Relaxed surfaces of Ba3Sn3In2 (Cmcm)

Miller indices refer to the conventional cell with roughly a = 10.9 Å, b = 8.8 Å, c = 11.3 Å. A slab's termination, or an adsorbate's site, needn't be the most stable one. Unless it was free, the lattice is the bulk crystal's, which may come from another functional.

A (111) slab (12 Ba, 8 In and 12 Sn atoms), relaxed in r2SCAN+rVV10:
32
Lattice="7.2275 0 0 1.5385 13.1591 0 0 0 26.505" pbc="T T F"
Ba 2.021 5.494 8.025
In 3.977 2.615 8.816
Sn 5.839 4.986 8.784
Ba 5.472 8.643 8.76
Ba 0.357 1.533 9.107
Sn 7.632 11.441 9.051
In 1.839 8.754 9.475
Sn 3.351 11.287 9.478
In 4.029 6.045 10.938
Sn 2.405 3.565 11.27
Sn 5.428 3.38 11.355
Ba 3.939 0.034 11.477
Sn 7.238 9.829 11.608
In 1.751 12.212 11.763
Ba 7.54 6.326 12.044
Ba 3.697 9.214 12.686
Ba 0.453 1.945 13.819
Ba 3.838 4.833 14.461
In 3.938 12.106 14.742
Sn 4.141 1.33 14.897
Ba 7.44 11.125 15.028
Sn 5.95 7.779 15.15
Sn 1.746 7.594 15.235
In 7.349 5.114 15.567
In 2.311 2.405 17.03
Sn 2.338 13.031 17.027
Ba 3.794 9.626 17.398
Sn 5.285 12.877 17.454
Ba 5.906 2.516 17.745
Sn 5.539 6.173 17.721
In 7.401 8.544 17.689
Ba 2.13 5.665 18.48

A (101) slab (18 Ba, 12 In and 18 Sn atoms), relaxed in r2SCAN+rVV10:
48
Lattice="9.0684 0 0 0 15.8115 0 0 0 26.8198" pbc="T T F"
Sn 1.838 3.47 8.002
Sn 2.697 11.376 8.002
In 1.524 0.564 8.11
In 3.01 8.47 8.11
Sn 3.968 1.849 9.3
Ba 0.162 6.232 9.286
Sn 0.567 9.755 9.3
Ba 4.372 14.138 9.286
Ba 7.568 1.777 9.448
Ba 6.035 9.683 9.448
Ba 4.381 5.45 9.853
Ba 0.153 13.355 9.853
In 1.576 3.176 10.921
In 2.958 11.082 10.921
Sn 2.045 0.296 11.119
Sn 2.489 8.202 11.119
In 7.257 4.313 11.903
Sn 7.014 7.266 11.858
In 6.346 12.219 11.903
Sn 6.589 15.171 11.858
Ba 4.552 2.107 13.043
Ba 9.05 10.013 13.043
Ba 1.287 5.74 13.41
Sn 4.917 5.74 13.41
Ba 3.247 13.646 13.41
Sn 8.686 13.646 13.41
Ba 9.05 1.467 13.777
Ba 4.552 9.373 13.777
In 7.257 7.167 14.917
In 6.346 15.072 14.917
Sn 7.014 4.214 14.961
Sn 6.589 12.12 14.961
Sn 2.489 3.278 15.701
Sn 2.045 11.184 15.701
In 2.958 0.398 15.899
In 1.576 8.304 15.899
Ba 4.381 6.03 16.967
Ba 0.153 13.936 16.967
Ba 6.035 1.797 17.372
Ba 7.568 9.703 17.372
Sn 0.567 1.725 17.519
Ba 0.162 5.248 17.533
Sn 3.968 9.63 17.519
Ba 4.372 13.154 17.533
In 3.01 3.01 18.71
In 1.524 10.916 18.71
Sn 2.697 0.104 18.817
Sn 1.838 8.009 18.817

A (313) slab (30 Ba, 20 In and 30 Sn atoms), relaxed in r2SCAN+rVV10:
80
Lattice="14.721 0 0 4.3038 15.2145 0 0 0 29.0317" pbc="T T F"
In 5.713 11.184 7.863
Sn 6.651 13.996 7.892
Sn 5.424 6.137 8.184
In 4.789 3.302 8.39
Ba 17.694 13.251 8.482
Ba 1.241 2.052 8.635
Sn 2.616 5.301 8.871
Ba 2.975 8.859 9.079
Sn 7.891 11.997 9.746
Ba 7.297 8.489 9.899
Sn 15.266 11.498 10.3
Ba 4.791 0.151 10.431
Ba 7.563 3.738 10.502
In 14.14 8.748 10.47
In 13.059 0.788 10.693
Sn 13.663 3.685 10.661
In 5.708 14.029 10.68
Ba 11.218 10.913 10.93
Sn 5.177 11.126 10.922
In 4.766 6.03 11.036
Sn 3.485 3.402 11.134
Ba 13.967 14.708 11.297
Sn 10.913 2.865 11.382
Ba 11.442 6.458 11.779
Ba 15.862 5.941 12.247
Sn 16.369 9.535 12.379
In 7.891 6.307 12.943
Ba 1.117 1.472 13.046
Sn 8.937 9.087 12.971
Ba 17.662 12.93 12.976
Sn 7.224 1.319 13.101
In 14.148 11.573 13.072
In 10.888 13.642 13.173
Sn 11.967 0.95 13.508
In 12.965 3.723 13.541
Ba 5 8.639 13.54
Sn 13.625 8.715 13.455
Ba 7.455 12.353 13.547
Sn 4.456 0.533 14.002
Ba 4.978 4.173 14.276
Ba 9.515 3.545 14.756
Sn 10.037 7.185 15.03
In 1.528 3.996 15.49
Sn 2.526 6.769 15.524
Ba 11.342 10.58 15.484
Ba 13.797 14.293 15.491
Sn 5.172 14.217 15.577
Sn 7.269 6.399 15.931
In 7.909 9.29 15.859
Ba 13.376 6.246 15.985
In 4.649 11.359 15.96
In 6.602 1.411 16.089
Ba 15.856 10.002 16.055
Sn 9.86 13.845 16.06
Sn 17.149 13.397 16.653
Ba 13.352 1.777 16.784
Ba 3.051 1.26 17.252
Sn 3.579 4.853 17.65
Ba 4.829 8.224 17.735
Sn 11.008 4.316 17.897
In 9.727 1.688 17.996
Sn 13.619 11.806 18.11
Ba 7.579 12.02 18.102
In 16.155 6.93 18.339
Sn 15.551 4.033 18.371
In 13.089 8.904 18.351
Ba 6.93 3.98 18.53
Ba 9.702 7.567 18.6
In 4.657 14.185 18.561
Sn 3.53 11.434 18.731
Ba 11.499 14.444 19.133
Sn 10.906 10.936 19.286
Ba 15.822 14.074 19.952
Sn 11.876 2.417 20.161
Ba 13.252 5.666 20.397
Ba 15.824 9.681 20.549
In 9.704 4.416 20.642
Sn 9.069 1.582 20.848
Sn 12.146 8.936 21.14
In 13.084 11.749 21.168

A (133) slab (30 Ba, 20 In and 30 Sn atoms), relaxed in r2SCAN+rVV10:
80
Lattice="14.3362 0 0 2.8681 17.2464 0 0 0 28.103" pbc="T T F"
In 4.151 15.433 7.917
Sn 13.399 15.466 8.053
In 10.427 15.26 8.908
Ba 8.699 12.024 8.987
Sn 5.151 12.873 8.964
Ba 15.796 12.951 8.987
Ba 4.284 9.505 9.103
Sn 12.126 12.933 9.086
Sn 2.291 0.085 9.92
Ba 12.985 0.051 9.926
Sn 9.238 0.093 10.045
Ba 9.709 3.549 10.048
In 15.184 9.31 10.036
Sn 10.427 9.143 10.248
In 6.848 14.947 10.159
Ba 5.763 0.835 10.333
In 7.411 9.035 10.801
Sn 2.321 6.795 10.929
Sn 3.847 14.779 10.969
In 13.316 14.82 11.031
Ba 12.916 6.655 11.256
Ba 1.514 3.259 11.371
Ba 5.747 5.746 11.414
Sn 9.123 6.702 11.501
Sn 2.373 11.113 11.975
Ba 12.85 11.192 12.156
In 12.324 2.991 12.267
Ba 9.851 14.506 12.34
Sn 9.12 10.92 12.395
Ba 5.746 12.077 12.517
In 4.022 8.687 12.552
Sn 7.597 2.912 12.719
Sn 15.335 8.611 12.969
In 4.554 2.818 13.136
Sn 13.785 0.597 13.346
In 10.613 8.533 13.262
Ba 5.739 16.647 13.47
Ba 10.025 0.342 13.589
Ba 15.83 14.227 13.58
Sn 6.282 0.483 13.902
Sn 13.782 4.817 14.201
Ba 10.039 4.958 14.514
Ba 7.102 8.319 14.523
Ba 2.856 5.899 14.633
Sn 6.278 4.703 14.757
In 12.318 14.014 14.841
In 1.173 2.482 14.967
Sn 7.597 13.935 15.134
Sn 12.467 2.388 15.384
Ba 2.85 10.469 15.586
In 4.574 13.859 15.551
Sn 13.812 11.627 15.708
In 7.739 2.309 15.836
Ba 13.081 8.04 15.763
Ba 10.081 11.354 15.947
Sn 6.222 11.434 16.128
Sn 13.809 15.845 16.602
Ba 4.214 2.041 16.732
Ba 2.848 16.8 16.689
Ba 10.016 15.891 16.847
In 9.616 7.726 17.072
Sn 4.748 7.768 17.134
Sn 6.275 15.751 17.174
In 15.521 13.511 17.302
Ba 14.3 4.465 17.77
In 1.747 7.599 17.944
Sn 12.505 13.403 17.855
Ba 10.355 1.751 18.055
Sn 10.825 5.207 18.058
In 7.747 13.237 18.067
Sn 3.437 5.215 18.183
Ba 7.079 5.249 18.177
Sn 10.806 9.613 19.017
Ba 4.312 13.041 19
Ba 7.135 9.595 19.116
Sn 3.444 9.674 19.139
Ba 14.232 10.522 19.116
In 12.505 7.286 19.195
Sn 9.533 7.08 20.05
In 4.444 7.113 20.186

A (011) slab (18 Ba, 12 In and 18 Sn atoms), relaxed in r2SCAN+rVV10:
48
Lattice="11.2567 0 0 0 14.3362 0 0 0 26.0251" pbc="T T F"
In 0 1.335 7.854
Sn 0 10.58 7.962
In 0 7.605 8.761
Ba 5.628 9.793 8.87
Sn 2.269 2.309 9.425
Sn 8.987 2.309 9.425
Ba 2.241 13.002 9.506
Ba 9.016 13.002 9.506
Sn 2.245 9.288 9.588
Sn 9.012 9.288 9.588
Ba 3.062 5.819 9.676
Ba 8.194 5.819 9.676
In 0 4.007 10.199
Ba 5.628 1.5 10.374
Sn 0 1.02 10.989
In 0 10.56 11.006
In 5.628 12.322 11.234
Sn 5.628 7.632 11.581
In 5.628 4.618 11.986
Ba 0 7.077 12.366
Sn 3.472 13.743 12.801
Sn 7.785 13.743 12.801
Ba 2.366 2.864 13.013
Ba 8.891 2.864 13.013
Ba 3.255 10.032 13.013
Ba 8.002 10.032 13.013
Sn 3.472 6.32 13.225
Sn 7.785 6.32 13.225
Ba 0 12.987 13.659
In 5.628 1.109 14.039
Sn 5.628 12.431 14.444
In 5.628 7.742 14.791
Sn 0 4.707 15.036
In 0 9.503 15.019
Ba 5.628 4.227 15.651
In 0 1.72 15.826
Ba 3.062 14.244 16.349
Ba 8.194 14.244 16.349
Sn 2.245 10.775 16.437
Sn 9.012 10.775 16.437
Ba 2.241 7.061 16.519
Ba 9.016 7.061 16.519
Sn 2.269 3.419 16.6
Sn 8.987 3.419 16.6
Ba 5.628 10.27 17.155
In 0 12.459 17.264
Sn 0 9.484 18.063
In 0 4.392 18.171

A (221) slab (24 Ba, 16 In and 24 Sn atoms), relaxed in r2SCAN+rVV10:
64
Lattice="7.2275 0 0 1.5385 23.303 0 0 0 30.546" pbc="T T F"
Sn 4.375 4.513 8.038
In 2.2 2.685 8.383
Ba 6.078 1.43 8.96
In 2.334 5.931 9.532
Sn 6.105 21.566 9.805
Ba 7.682 15.55 10.235
Ba 3.942 18.785 10.154
Sn 1.824 21.478 10.223
Ba 2.257 9.496 10.391
Ba 6.085 6.456 10.482
Sn 0.965 3.657 10.881
Sn 3.927 3.666 10.906
In 7.533 19.06 10.914
Sn 4.185 15.241 11.03
In 2.406 12.887 11.628
Ba 2.407 0.464 11.752
Ba 5.961 12.083 12.206
In 7.471 22.95 12.203
Sn 5.679 20.617 12.679
Sn 4.458 8.811 12.874
In 2.472 16.87 12.925
Sn 7.451 8.782 13.057
Ba 2.34 5.841 13.368
Ba 6.097 2.871 13.604
Sn 8.077 14.462 13.736
Sn 3.838 14.327 13.91
Ba 5.969 17.32 13.942
Ba 2.158 20.304 13.902
In 5.925 6.403 14.084
Sn 2.706 2.505 14.758
Ba 2.335 11.137 14.859
In 5.896 10.18 15.226
In 0.867 0.283 15.32
Ba 5.966 22.629 15.687
Sn 4.057 7.957 15.788
In 0.838 4.06 16.462
Ba 6.143 13.462 16.644
Ba 2.332 16.445 16.604
Sn 4.463 19.438 16.636
Sn 7.452 19.303 16.81
Ba 0.666 7.591 16.942
Ba 4.423 4.622 17.178
Sn 6.539 1.681 17.489
In 5.83 16.895 17.621
Sn 2.305 1.652 17.672
Sn 2.623 13.149 17.867
In 0.83 10.815 18.343
Ba 2.341 21.682 18.34
Ba 4.356 9.998 18.794
In 5.896 20.879 18.918
Sn 4.116 18.524 19.516
Sn 2.836 6.797 19.64
In 7.995 14.705 19.632
Sn 5.798 6.805 19.665
Ba 0.678 4.007 20.064
Ba 4.506 0.966 20.155
Sn 6.477 12.287 20.323
Ba 7.847 18.216 20.311
Ba 4.359 14.981 20.392
Sn 2.196 12.199 20.741
In 4.429 4.531 21.014
Ba 0.684 9.033 21.586
In 4.563 7.777 22.163
Sn 2.388 5.949 22.508

A (001) slab (6 Ba, 4 In and 6 Sn atoms), relaxed in r2SCAN+rVV10:
16
Lattice="7.2275 0 0 -1.5385 7.0619 0 0 0 26.9036" pbc="T T F"
Ba 5.471 1.603 8.225
In 1.844 2.158 8.677
Sn 0.411 0.261 10.554
Sn -0.106 3.364 10.641
Sn 3.345 0.603 10.749
Ba 3.681 4.655 10.664
In 1.755 2.205 12.64
Ba 5.419 1.495 13.421
Ba 0.27 5.567 13.483
In 3.934 4.857 14.264
Ba 2.008 2.407 16.239
Sn 2.344 6.459 16.155
Sn 5.795 3.698 16.263
Sn 5.278 6.801 16.35
In 3.845 4.904 18.226
Ba 0.218 5.459 18.679

A (403) slab (30 Ba, 20 In and 30 Sn atoms), relaxed in r2SCAN+rVV10:
80
Lattice="9.0684 0 0 -4.5342 27.8974 0 0 0 29.4115" pbc="T T F"
Sn -2.031 25.012 8.239
In -1.655 22.08 8.576
Sn -2.733 16.921 9.119
In 6.066 14.039 9.602
Sn 4.931 23.337 9.624
Ba 4.381 26.907 9.65
Ba 1.342 23.368 9.796
Ba 4.609 19.82 9.991
Sn 7.29 9.02 10.209
Sn -0.58 15.503 10.605
In 7.551 6.142 10.728
Ba -0.223 19.165 10.684
Ba 3.029 15.432 10.776
Ba -0.166 11.993 11.089
In -1.737 24.793 11.089
Sn 6.533 1.091 11.317
Sn -2.175 21.976 11.579
Sn 5.126 7.605 11.69
Ba 4.717 11.272 11.721
Ba 1.51 7.612 11.81
In 1.772 26.097 11.943
In 6.102 17.025 12.048
Ba 4.791 4.077 12.213
Sn 2.411 21.191 12.426
Sn 6.57 14.196 12.622
Ba -0.126 3.442 12.866
In 2.677 18.278 12.862
Ba -1.293 27.661 12.979
In 7.48 9.169 13.139
Sn 4.13 27.718 13.076
Ba 4.422 24.054 13.287
Sn 2.077 13.364 13.493
Sn 7.025 6.327 13.763
In 1.862 10.451 13.929
Ba -0.02 23.511 14.054
Sn 0.339 19.871 14.193
Ba 5.777 19.872 14.197
In 6.26 1.453 14.31
Ba 0.014 16.227 14.296
Sn 2.491 5.499 14.487
Sn 2.043 26.45 14.925
In 2.808 2.598 15.102
Ba 4.52 15.722 15.115
Ba -1.243 12.077 15.214
Sn 4.195 12.077 15.218
Ba 4.554 8.437 15.358
In 2.672 21.497 15.482
Sn -2.491 25.622 15.648
Sn 2.457 18.585 15.919
Ba 0.112 7.895 16.125
Sn 0.404 4.231 16.336
In -2.946 22.78 16.272
Ba 5.827 4.288 16.433
Ba 0.126 0.61 16.546
In 1.857 13.67 16.55
Sn -2.035 17.753 16.79
Sn 2.123 10.758 16.986
Ba -0.257 27.872 17.199
In -1.568 14.924 17.363
In 2.762 5.852 17.469
Ba 3.024 24.336 17.601
Ba -0.183 20.676 17.691
Sn -0.592 24.344 17.722
Sn 6.709 9.973 17.833
Sn 2.536 2.96 18.094
In 6.271 7.156 18.322
Ba 4.7 19.955 18.322
Ba 1.505 16.517 18.636
Ba 4.758 12.784 18.727
In -3.016 25.807 18.684
Sn 5.115 16.446 18.807
Sn -2.756 22.929 19.203
Ba -0.075 12.128 19.421
Ba 3.192 8.58 19.615
Ba 0.154 5.042 19.762
Sn -0.397 8.611 19.787
In -1.532 17.91 19.81
Sn -1.801 15.028 20.292
In 6.189 9.869 20.836
Sn 6.565 6.937 21.172

A (201) slab (18 Ba, 12 In and 18 Sn atoms), relaxed in r2SCAN+rVV10:
48
Lattice="9.0684 0 0 -4.5342 12.4486 0 0 0 32.3067" pbc="T T F"
Sn -2.051 11.154 8.046
In -1.628 8.413 9.039
Ba -0.107 0.907 9.152
Sn 4.946 9.831 9.825
Ba 1.388 9.925 9.893
Sn 6.527 3.302 10.371
Ba 4.716 6.417 10.844
In -1.698 11.578 10.876
In 6.298 0.563 11.497
Ba -0.181 5.96 11.574
Sn -2.145 8.916 12.006
Sn -0.411 2.403 12.34
Ba 3.223 2.265 12.432
Sn 2.434 8.264 12.845
In 6.256 4.16 13.247
Ba 4.473 11.282 13.285
In 2.717 5.502 13.922
Ba 0.009 10.862 14.093
Sn 6.585 1.407 14.342
Sn 0.355 7.292 14.861
Ba 5.835 7.296 14.964
Sn 2.07 0.833 15.494
Ba -0.014 3.748 15.729
In 2.686 9.017 15.757
In -2.686 10.516 16.55
Ba 4.548 3.336 16.578
Sn 2.465 6.252 16.812
Ba 3.233 12.237 17.343
Sn -0.355 12.241 17.445
Sn -2.051 5.678 17.965
Ba -0.009 8.671 18.213
In 1.817 1.582 18.384
Ba 4.595 8.251 19.021
In 7.347 2.924 19.06
Sn -2.434 11.269 19.462
Ba 1.311 4.819 19.875
Sn 4.945 4.681 19.966
Sn 2.145 10.617 20.301
Ba 4.716 1.124 20.733
In -1.764 6.521 20.809
In 1.698 7.954 21.43
Ba -0.181 0.668 21.463
Sn 7.076 3.783 21.936
Ba -1.388 9.608 22.413
Sn 4.122 9.702 22.481
Ba 4.642 6.178 23.155
In 1.628 11.12 23.268
Sn 2.051 8.378 24.261

A (401) slab (24 Ba, 16 In and 24 Sn atoms), relaxed in r2SCAN+rVV10:
64
Lattice="9.0684 0 0 -4.5342 22.9094 0 0 0 29.6472" pbc="T T F"
Sn 2.588 0.821 8.036
Ba 0.045 3.223 8.626
Sn 6.775 5.831 9.311
In -1.535 21.25 9.589
Ba -0.022 8.534 9.928
Sn -4.04 22.824 10.012
Ba 6 0.038 10.072
Sn 2.257 11.236 10.624
In 2.911 1.877 10.709
In 6.429 3.411 10.987
Ba -0.114 13.915 11.327
Ba 3.377 5.348 11.405
Sn -0.223 5.324 11.472
Ba 4.755 19.723 11.75
In 6.42 7.228 11.922
Sn -2.514 16.616 11.997
In 2.638 8.789 12.272
Sn -2.094 22.396 12.35
Ba -0.142 19.416 12.604
Ba 5.677 10.69 12.717
Sn 0.207 10.649 12.788
Ba 0.037 2.046 13.125
In 2.601 12.556 13.254
Sn 2.488 21.911 13.34
Sn 6.757 4.775 13.628
In -2.759 14.151 13.661
Ba 4.652 1.837 13.937
Ba 3.229 15.977 14.039
Sn -0.413 16.085 14.113
Ba 0.009 7.397 14.466
Sn 2.209 4.496 14.703
In -2.822 18.071 14.65
Sn 2.326 10.116 14.944
In 2.822 19.451 14.997
Ba 4.525 7.216 15.181
Sn 0.413 21.437 15.534
Ba -3.229 21.545 15.608
Ba -0.118 12.775 15.71
In 7.293 0.461 15.986
Sn 6.846 9.838 16.019
Sn -2.488 15.611 16.307
In 1.934 2.057 16.393
Ba 4.497 12.567 16.522
Ba 7.926 3.923 16.93
Sn 4.327 3.963 16.859
Ba 0.142 18.106 17.043
Sn 2.094 15.126 17.297
In 1.896 5.824 17.375
In 7.182 7.385 17.726
Sn 2.514 20.906 17.65
Ba 4.314 17.8 17.897
Ba 1.157 9.265 18.242
Sn 4.757 9.289 18.175
Ba 4.648 0.698 18.32
In -1.895 11.201 18.66
In 1.624 12.736 18.938
Sn 2.277 3.377 19.023
Ba -1.465 14.575 19.575
Sn 4.04 14.698 19.635
Ba 4.556 6.079 19.719
In 1.535 16.272 20.058
Sn 6.828 8.781 20.337
Ba 4.489 11.39 21.021
Sn 1.946 13.792 21.612
